Relaxed structures from a DFT study of cleavage through a sheet of interstitial H in the (110) plane of Cu (Fm-3m); 2.77 H per nm² or 1 per 4 primitive cells of the plane, neutral cell, cut between atomic planes 1.26 Å apart

They can include metastable forms, forms that only their symmetry keeps from distorting, and reference structures, such as a clean host or a free molecule. Many lattices were held, and may come from another functional. Learned potentials proposed many of the starting structures, and made any amorphous part.

A slab (10 Cu atoms), relaxed in r2SCAN with the first 2 atoms held:
10
Lattice="2.5267 0 0 0 3.5733 0 0 0 23.9" pbc="T T F"
Cu 1.263 1.787 11.303
Cu 0 0 12.567
Cu 1.257 1.795 6.344
Cu 2.52 0.007 7.477
Cu 1.259 1.792 8.791
Cu 0 0.003 10.036
Cu 1.256 1.785 13.833
Cu 2.512 3.569 15.079
Cu 1.237 1.778 16.392
Cu 2.499 3.563 17.528

A slab (40 Cu atoms), relaxed in r2SCAN with the first 8 atoms held:
40
Lattice="5.0534 -3.5733 0 5.0534 3.5733 0 0 0 23.9" pbc="T T F"
Cu 3.791 -1.787 11.303
Cu 6.317 -1.787 11.303
Cu 3.791 1.787 11.303
Cu 6.317 1.787 11.303
Cu 0 0 12.567
Cu 2.527 0 12.567
Cu 5.054 0 12.567
Cu 7.581 0 12.567
Cu 3.795 -1.787 6.333
Cu 6.322 -1.787 6.333
Cu 3.795 1.787 6.333
Cu 6.322 1.787 6.333
Cu 0.004 0 7.468
Cu 2.53 0 7.468
Cu 5.057 0 7.468
Cu 7.584 0 7.468
Cu 3.791 -1.787 8.788
Cu 6.318 -1.787 8.788
Cu 3.791 1.787 8.788
Cu 6.318 1.787 8.788
Cu 0.001 0 10.03
Cu 2.527 0 10.03
Cu 5.054 0 10.03
Cu 7.581 0 10.03
Cu 3.79 -1.787 13.84
Cu 6.317 -1.787 13.84
Cu 3.79 1.787 13.84
Cu 6.317 1.787 13.84
Cu 0 0 15.082
Cu 2.526 0 15.082
Cu 5.053 0 15.082
Cu 7.58 0 15.082
Cu 3.787 -1.787 16.403
Cu 6.314 -1.787 16.403
Cu 3.787 1.787 16.403
Cu 6.314 1.787 16.403
Cu 2.523 0 17.538
Cu 5.05 0 17.538
Cu 7.576 0 17.538
Cu 10.103 0 17.538

A slab (40 Cu and 1 H atoms), relaxed in r2SCAN with the first 8 atoms held:
41
Lattice="5.0534 -3.5733 0 5.0534 3.5733 0 0 0 23.9" pbc="T T F"
Cu 3.789 -1.787 11.303
Cu 6.316 -1.787 11.303
Cu 3.789 1.787 11.303
Cu 6.316 1.787 11.303
Cu -0.001 0 12.567
Cu 2.526 0 12.567
Cu 5.053 0 12.567
Cu 7.58 0 12.567
Cu 3.789 -1.785 6.336
Cu 6.316 -1.784 6.34
Cu 3.79 1.789 6.336
Cu 6.316 1.788 6.338
Cu 5.053 -3.572 7.47
Cu 2.526 0.001 7.47
Cu 5.051 0.002 7.473
Cu 7.581 0.002 7.473
Cu 3.79 -1.784 8.79
Cu 6.316 -1.788 8.792
Cu 3.789 1.789 8.79
Cu 6.316 1.789 8.794
Cu 5.051 -3.572 10.033
Cu 2.528 0.002 10.033
Cu 5.053 0 10.035
Cu 7.579 0 10.035
Cu 3.793 -1.784 13.83
Cu 6.316 -1.791 13.832
Cu 3.786 1.789 13.83
Cu 6.316 1.779 13.872
Cu 2.528 -0.013 15.069
Cu 5.053 0.005 15.084
Cu 7.579 0.005 15.084
Cu 5.051 3.561 15.069
Cu 3.797 -1.822 16.38
Cu 6.316 -1.789 16.355
Cu 3.782 1.752 16.38
Cu 6.316 1.767 16.476
Cu 5.036 -0.064 17.531
Cu 7.596 -0.064 17.531
Cu 5.046 -3.568 17.558
Cu 2.533 0.006 17.558
H 6.316 2.592 18.093

A slab (40 Cu and 1 H atoms), relaxed in r2SCAN with the first 8 atoms held:
41
Lattice="5.0534 -3.5733 0 5.0534 3.5733 0 0 0 23.9" pbc="T T F"
Cu 3.789 -1.787 11.303
Cu 6.316 -1.787 11.303
Cu 3.789 1.787 11.303
Cu 6.316 1.787 11.303
Cu -0.001 0 12.567
Cu 2.526 0 12.567
Cu 5.053 0 12.567
Cu 7.579 0 12.567
Cu 3.79 -1.796 6.331
Cu 6.316 -1.798 6.334
Cu 3.789 1.778 6.331
Cu 6.316 1.781 6.336
Cu 2.528 -0.007 7.471
Cu 5.053 -0.008 7.465
Cu 7.579 -0.008 7.465
Cu 5.051 3.566 7.471
Cu 3.789 -1.791 8.786
Cu 6.316 -1.79 8.79
Cu 3.79 1.782 8.786
Cu 6.316 1.777 8.789
Cu 2.525 -0.003 10.033
Cu 5.051 -0.002 10.031
Cu 7.581 -0.002 10.031
Cu 5.053 3.57 10.033
Cu 3.787 -1.78 13.832
Cu 3.791 1.793 13.832
Cu 6.316 1.788 13.834
Cu 6.316 -1.792 13.873
Cu 5.051 -3.563 15.089
Cu 2.527 0.01 15.089
Cu 5.052 -0.005 15.073
Cu 7.58 -0.005 15.073
Cu 3.78 -1.813 16.385
Cu 3.799 1.761 16.385
Cu 6.316 1.796 16.363
Cu 6.316 -1.799 16.474
Cu 2.544 -0.05 17.536
Cu 5.035 3.524 17.536
Cu 5.049 0.011 17.562
Cu 7.584 0.011 17.562
H 6.316 -0.979 18.093

A slab (40 Cu and 1 H atoms), relaxed in r2SCAN with the first 8 atoms held:
41
Lattice="5.0534 -3.5733 0 5.0534 3.5733 0 0 0 23.9" pbc="T T F"
Cu 3.79 -1.787 11.303
Cu 6.317 -1.787 11.303
Cu 3.79 1.787 11.303
Cu 6.317 1.787 11.303
Cu 0 0 12.567
Cu 2.526 0 12.567
Cu 5.053 0 12.567
Cu 7.58 0 12.567
Cu 3.793 -1.786 6.341
Cu 6.32 -1.788 6.343
Cu 3.793 1.787 6.34
Cu 6.32 1.789 6.343
Cu 0.002 0 7.474
Cu 2.529 0 7.474
Cu 5.056 0 7.478
Cu 7.582 0 7.478
Cu 3.791 -1.786 8.791
Cu 6.318 -1.788 8.794
Cu 3.791 1.787 8.791
Cu 6.318 1.788 8.794
Cu 0.001 0 10.034
Cu 2.527 0 10.034
Cu 5.054 0 10.037
Cu 7.581 0 10.037
Cu 3.789 -1.786 13.826
Cu 6.316 -1.791 13.838
Cu 3.789 1.787 13.826
Cu 6.316 1.791 13.84
Cu 2.528 0 15.09
Cu 5.048 0 15.075
Cu 7.583 0 15.076
Cu 10.102 0 15.089
Cu 3.788 -1.788 16.389
Cu 6.314 -1.777 16.372
Cu 3.787 1.784 16.388
Cu 6.315 1.776 16.372
Cu 5.036 -0.002 17.51
Cu 7.592 -0.003 17.51
Cu 0.027 -0.003 17.594
Cu 2.494 0 17.597
H 1.258 -0.071 18.664

A periodic cell of the crystal with a sheet of the guest (Cu40H), relaxed in r2SCAN with its height free:
{"group": "Amm2", "cell": {"a": 12.711, "b": 10.107, "c": 7.147}, "sites": [["Cu", "2b", 0.5, 0, 0.373], ["Cu", "2b", 0.5, 0, 0.8731], ["Cu", "4c", 0.1013, 0, 0.3758], ["Cu", "4c", 0.1068, 0, 0.8663], ["Cu", "4c", 0.301, 0, 0.3728], ["Cu", "4c", 0.3019, 0, 0.8727], ["Cu", "4d", 0, 0.1247, 0.6214], ["Cu", "4d", 0, 0.1311, 0.1314], ["Cu", "4e", 0.5, 0.2497, 0.8729], ["Cu", "8f", 0.1015, 0.25, 0.8736], ["Cu", "8f", 0.2015, 0.1257, 0.6219], ["Cu", "8f", 0.2018, 0.1252, 0.1243], ["Cu", "8f", 0.301, 0.2495, 0.8735], ["Cu", "8f", 0.4006, 0.125, 0.1234], ["Cu", "8f", 0.4007, 0.1251, 0.6226], ["H", "2a", 0, 0, 0.9952]]}

A periodic cell of the crystal with a sheet of the guest (Cu40H), relaxed in r2SCAN with its height free:
{"group": "Amm2", "cell": {"a": 12.678, "b": 10.107, "c": 7.147}, "sites": [["Cu", "2b", 0.5, 0, 0.3713], ["Cu", "2b", 0.5, 0, 0.8827], ["Cu", "4c", 0.0995, 0, 0.377], ["Cu", "4c", 0.0995, 0, 0.8772], ["Cu", "4c", 0.2983, 0, 0.8786], ["Cu", "4c", 0.2983, 0, 0.3754], ["Cu", "4d", 0, 0.1249, 0.6271], ["Cu", "4d", 0, 0.125, 0.1271], ["Cu", "4e", 0.5, 0.25, 0.377], ["Cu", "8f", 0.0996, 0.25, 0.3771], ["Cu", "8f", 0.1991, 0.1254, 0.127], ["Cu", "8f", 0.1992, 0.1248, 0.6271], ["Cu", "8f", 0.2994, 0.25, 0.8771], ["Cu", "8f", 0.3973, 0.127, 0.627], ["Cu", "8f", 0.3993, 0.1252, 0.127], ["H", "2b", 0.5, 0, 0.6278]]}
